Relaxed surfaces of Zn9Al3Mg8 (Im-3)

Miller indices refer to the conventional cell with roughly a = 14.0 Å. A slab's termination, or an adsorbate's site, needn't be the most stable one. Unless it was free, the lattice is the bulk crystal's, which may come from another functional.

A (100) slab with OH added as an adsorbate (Al24HMg64OZn72), relaxed in RPBE with the first 110 atoms held:
162
Lattice="14.3049 0 0 0 14.3049 0 0 0 27.195" pbc="T T F"
Mg 1.614 0 6.045
Mg 7.152 0 5.991
Mg 12.691 0 6.045
Al 0 2.575 6.016
Al 0 11.73 6.016
Zn 1.413 4.865 6.122
Zn 12.892 4.865 6.122
Al 2.733 7.152 6.143
Al 11.572 7.152 6.143
Zn 1.413 9.44 6.122
Zn 12.892 9.44 6.122
Mg 4.427 4.453 6.228
Mg 9.878 4.453 6.228
Mg 4.427 9.852 6.228
Mg 9.878 9.852 6.228
Zn 4.539 1.305 6.496
Zn 9.766 1.305 6.496
Zn 7.152 5.766 6.534
Zn 7.152 8.539 6.534
Zn 4.539 13 6.496
Zn 9.766 13 6.496
Mg 0 7.152 6.971
Mg 7.152 2.876 7.064
Mg 7.152 11.429 7.064
Zn 2.293 2.664 7.329
Zn 12.012 2.664 7.329
Zn 5.035 7.152 7.303
Zn 9.27 7.152 7.303
Zn 2.293 11.641 7.329
Zn 12.012 11.641 7.329
Mg 2.867 0 8.81
Mg 11.438 0 8.81
Mg 0 1.405 8.802
Al 4.533 2.727 8.793
Al 9.772 2.727 8.793
Mg 0 4.307 8.764
Zn 5.825 4.967 8.798
Zn 8.48 4.967 8.798
Mg 2.871 5.504 8.785
Mg 11.434 5.504 8.785
Mg 2.871 8.801 8.785
Mg 11.434 8.801 8.785
Zn 5.825 9.338 8.798
Zn 8.48 9.338 8.798
Mg 0 9.998 8.764
Al 4.533 11.578 8.793
Al 9.772 11.578 8.793
Mg 0 12.9 8.802
Mg 5.76 0 8.889
Mg 8.545 0 8.889
Mg 0 7.152 9.998
Zn 5.031 7.152 10.061
Zn 9.274 7.152 10.061
Zn 2.266 2.731 10.179
Zn 12.039 2.731 10.179
Zn 2.266 11.574 10.179
Zn 12.039 11.574 10.179
Mg 7.152 2.817 10.464
Mg 7.152 11.487 10.464
Zn 7.152 5.807 10.96
Zn 7.152 8.498 10.96
Zn 4.408 1.389 11.085
Zn 9.897 1.389 11.085
Zn 4.408 12.916 11.085
Zn 9.897 12.916 11.085
Al 2.776 7.152 11.337
Al 11.529 7.152 11.337
Mg 4.49 4.477 11.434
Mg 9.814 4.477 11.434
Zn 1.372 4.937 11.441
Zn 12.933 4.937 11.441
Zn 1.372 9.368 11.441
Zn 12.933 9.368 11.441
Mg 4.49 9.828 11.434
Mg 9.814 9.828 11.434
Al 0 2.637 11.497
Al 0 11.668 11.497
Mg 1.672 0 11.635
Mg 12.632 0 11.635
Mg 7.152 0 11.709
Mg 0 7.152 12.986
Mg 5.48 7.152 13.06
Mg 8.825 7.152 13.06
Al 7.152 4.515 13.198
Al 7.152 9.789 13.198
Zn 5.781 2.215 13.254
Zn 8.524 2.215 13.254
Mg 2.662 2.676 13.261
Mg 11.643 2.676 13.261
Mg 2.662 11.629 13.261
Mg 11.643 11.629 13.261
Zn 5.781 12.089 13.254
Zn 8.524 12.089 13.254
Al 4.376 0 13.358
Al 9.929 0 13.358
Zn 2.744 5.763 13.61
Zn 11.561 5.763 13.61
Zn 2.744 8.541 13.61
Zn 11.561 8.541 13.61
Zn 0 1.346 13.736
Zn 0 12.959 13.736
Mg 0 4.335 14.231
Mg 0 9.97 14.231
Zn 4.886 4.422 14.516
Zn 9.418 4.422 14.516
Zn 4.886 9.883 14.516
Zn 9.418 9.883 14.516
Zn 2.121 0 14.634
Zn 12.184 0 14.634
Mg 7.152 0 14.697
Mg 1.394 7.151 15.813
Mg 12.911 7.151 15.813
Mg 4.277 1.638 15.921
Mg 10.028 1.638 15.921
Zn 1.326 2.184 15.896
Zn 12.979 2.184 15.896
Mg 7.152 2.837 15.948
Al 2.625 4.416 15.902
Al 11.68 4.416 15.902
Mg 7.152 5.742 15.928
Mg 4.291 7.148 15.904
Mg 10.014 7.148 15.904
Mg 7.152 8.559 15.912
Al 2.626 9.876 15.91
Al 11.679 9.876 15.91
Mg 7.152 11.486 15.891
Zn 1.327 12.113 15.893
Zn 12.978 12.113 15.893
Mg 4.276 12.656 15.927
Mg 10.029 12.656 15.927
Zn 4.862 4.459 17.361
Zn 9.443 4.459 17.361
Zn 4.863 9.818 17.351
Zn 9.442 9.818 17.351
Zn 2.113 14.302 17.385
Zn 12.192 14.302 17.385
Mg 0 4.265 17.641
Mg 0 10.029 17.638
Mg 7.152 14.298 17.725
Zn 0 1.38 18.162
Zn 2.613 5.842 18.202
Zn 11.692 5.842 18.202
Zn 2.637 8.437 18.205
Zn 11.667 8.437 18.205
Zn 0 12.916 18.16
Mg 2.719 2.685 18.477
Mg 11.586 2.685 18.477
Mg 2.714 11.611 18.475
Mg 11.591 11.611 18.475
Al 4.406 0.002 18.566
Al 9.899 0.002 18.566
Zn 5.731 2.268 18.591
Zn 8.574 2.268 18.591
Al 7.152 9.849 18.582
Zn 5.711 12.037 18.597
Zn 8.593 12.037 18.597
Al 7.152 4.532 18.705
Mg 0 7.146 18.72
Mg 5.523 7.096 18.678
Mg 8.782 7.096 18.678
O 7.152 8.24 19.686
H 7.152 8.328 20.66

A (100) slab with OH added as an adsorbate (Al24HMg64OZn72), relaxed in RPBE with the first 110 atoms held:
162
Lattice="14.3049 0 0 0 14.3049 0 0 0 27.195" pbc="T T F"
Mg 1.614 0 6.045
Mg 7.152 0 5.991
Mg 12.691 0 6.045
Al 0 2.575 6.016
Al 0 11.73 6.016
Zn 1.413 4.865 6.122
Zn 12.892 4.865 6.122
Al 2.733 7.152 6.143
Al 11.572 7.152 6.143
Zn 1.413 9.44 6.122
Zn 12.892 9.44 6.122
Mg 4.427 4.453 6.228
Mg 9.878 4.453 6.228
Mg 4.427 9.852 6.228
Mg 9.878 9.852 6.228
Zn 4.539 1.305 6.496
Zn 9.766 1.305 6.496
Zn 7.152 5.766 6.534
Zn 7.152 8.539 6.534
Zn 4.539 13 6.496
Zn 9.766 13 6.496
Mg 0 7.152 6.971
Mg 7.152 2.876 7.064
Mg 7.152 11.429 7.064
Zn 2.293 2.664 7.329
Zn 12.012 2.664 7.329
Zn 5.035 7.152 7.303
Zn 9.27 7.152 7.303
Zn 2.293 11.641 7.329
Zn 12.012 11.641 7.329
Mg 2.867 0 8.81
Mg 11.438 0 8.81
Mg 0 1.405 8.802
Al 4.533 2.727 8.793
Al 9.772 2.727 8.793
Mg 0 4.307 8.764
Zn 5.825 4.967 8.798
Zn 8.48 4.967 8.798
Mg 2.871 5.504 8.785
Mg 11.434 5.504 8.785
Mg 2.871 8.801 8.785
Mg 11.434 8.801 8.785
Zn 5.825 9.338 8.798
Zn 8.48 9.338 8.798
Mg 0 9.998 8.764
Al 4.533 11.578 8.793
Al 9.772 11.578 8.793
Mg 0 12.9 8.802
Mg 5.76 0 8.889
Mg 8.545 0 8.889
Mg 0 7.152 9.998
Zn 5.031 7.152 10.061
Zn 9.274 7.152 10.061
Zn 2.266 2.731 10.179
Zn 12.039 2.731 10.179
Zn 2.266 11.574 10.179
Zn 12.039 11.574 10.179
Mg 7.152 2.817 10.464
Mg 7.152 11.487 10.464
Zn 7.152 5.807 10.96
Zn 7.152 8.498 10.96
Zn 4.408 1.389 11.085
Zn 9.897 1.389 11.085
Zn 4.408 12.916 11.085
Zn 9.897 12.916 11.085
Al 2.776 7.152 11.337
Al 11.529 7.152 11.337
Mg 4.49 4.477 11.434
Mg 9.814 4.477 11.434
Zn 1.372 4.937 11.441
Zn 12.933 4.937 11.441
Zn 1.372 9.368 11.441
Zn 12.933 9.368 11.441
Mg 4.49 9.828 11.434
Mg 9.814 9.828 11.434
Al 0 2.637 11.497
Al 0 11.668 11.497
Mg 1.672 0 11.635
Mg 12.632 0 11.635
Mg 7.152 0 11.709
Mg 0 7.152 12.986
Mg 5.48 7.152 13.06
Mg 8.825 7.152 13.06
Al 7.152 4.515 13.198
Al 7.152 9.789 13.198
Zn 5.781 2.215 13.254
Zn 8.524 2.215 13.254
Mg 2.662 2.676 13.261
Mg 11.643 2.676 13.261
Mg 2.662 11.629 13.261
Mg 11.643 11.629 13.261
Zn 5.781 12.089 13.254
Zn 8.524 12.089 13.254
Al 4.376 0 13.358
Al 9.929 0 13.358
Zn 2.744 5.763 13.61
Zn 11.561 5.763 13.61
Zn 2.744 8.541 13.61
Zn 11.561 8.541 13.61
Zn 0 1.346 13.736
Zn 0 12.959 13.736
Mg 0 4.335 14.231
Mg 0 9.97 14.231
Zn 4.886 4.422 14.516
Zn 9.418 4.422 14.516
Zn 4.886 9.883 14.516
Zn 9.418 9.883 14.516
Zn 2.121 0 14.634
Zn 12.184 0 14.634
Mg 7.152 0 14.697
Mg 1.387 7.142 15.807
Mg 12.906 7.167 15.802
Mg 4.311 1.624 15.901
Mg 10.014 1.632 15.918
Zn 1.334 2.208 15.918
Zn 12.954 2.193 15.897
Mg 7.169 2.846 15.944
Al 2.624 4.426 15.905
Al 11.665 4.434 15.948
Mg 7.156 5.749 15.91
Mg 4.281 7.143 15.899
Mg 10.001 7.206 15.866
Mg 7.14 8.563 15.913
Al 2.636 9.868 15.911
Al 11.679 9.894 15.885
Mg 7.155 11.465 15.95
Zn 1.335 12.11 15.899
Zn 12.984 12.117 15.895
Mg 4.29 12.641 15.927
Mg 10.025 12.656 15.929
Zn 4.874 4.487 17.343
Zn 9.437 4.48 17.396
Zn 4.87 9.818 17.372
Zn 9.437 9.848 17.35
Zn 2.213 14.235 17.379
Zn 12.128 14.234 17.355
Mg 0.022 10.023 17.65
Mg 7.165 14.29 17.709
Mg 14.239 4.21 17.794
Zn 0.022 1.103 17.894
Zn 11.534 6.037 18.112
Zn 2.52 5.783 18.229
Zn 2.64 8.403 18.195
Zn 11.74 8.57 18.23
Zn 0.011 12.804 18.218
Mg 2.843 2.669 18.425
Mg 11.486 2.588 18.505
Mg 2.743 11.572 18.498
Mg 11.586 11.588 18.497
Zn 5.766 2.277 18.567
Zn 8.553 2.275 18.595
Mg 8.74 7.164 18.642
Zn 5.75 12.008 18.606
Zn 8.566 12.013 18.615
Al 4.452 14.294 18.602
Al 9.881 14.289 18.596
Al 7.139 4.577 18.689
Mg 5.523 7.15 18.663
Mg 14.288 7.169 18.706
Al 7.159 9.725 18.694
O 13.252 3.131 19.25
H 13.469 3.287 20.184
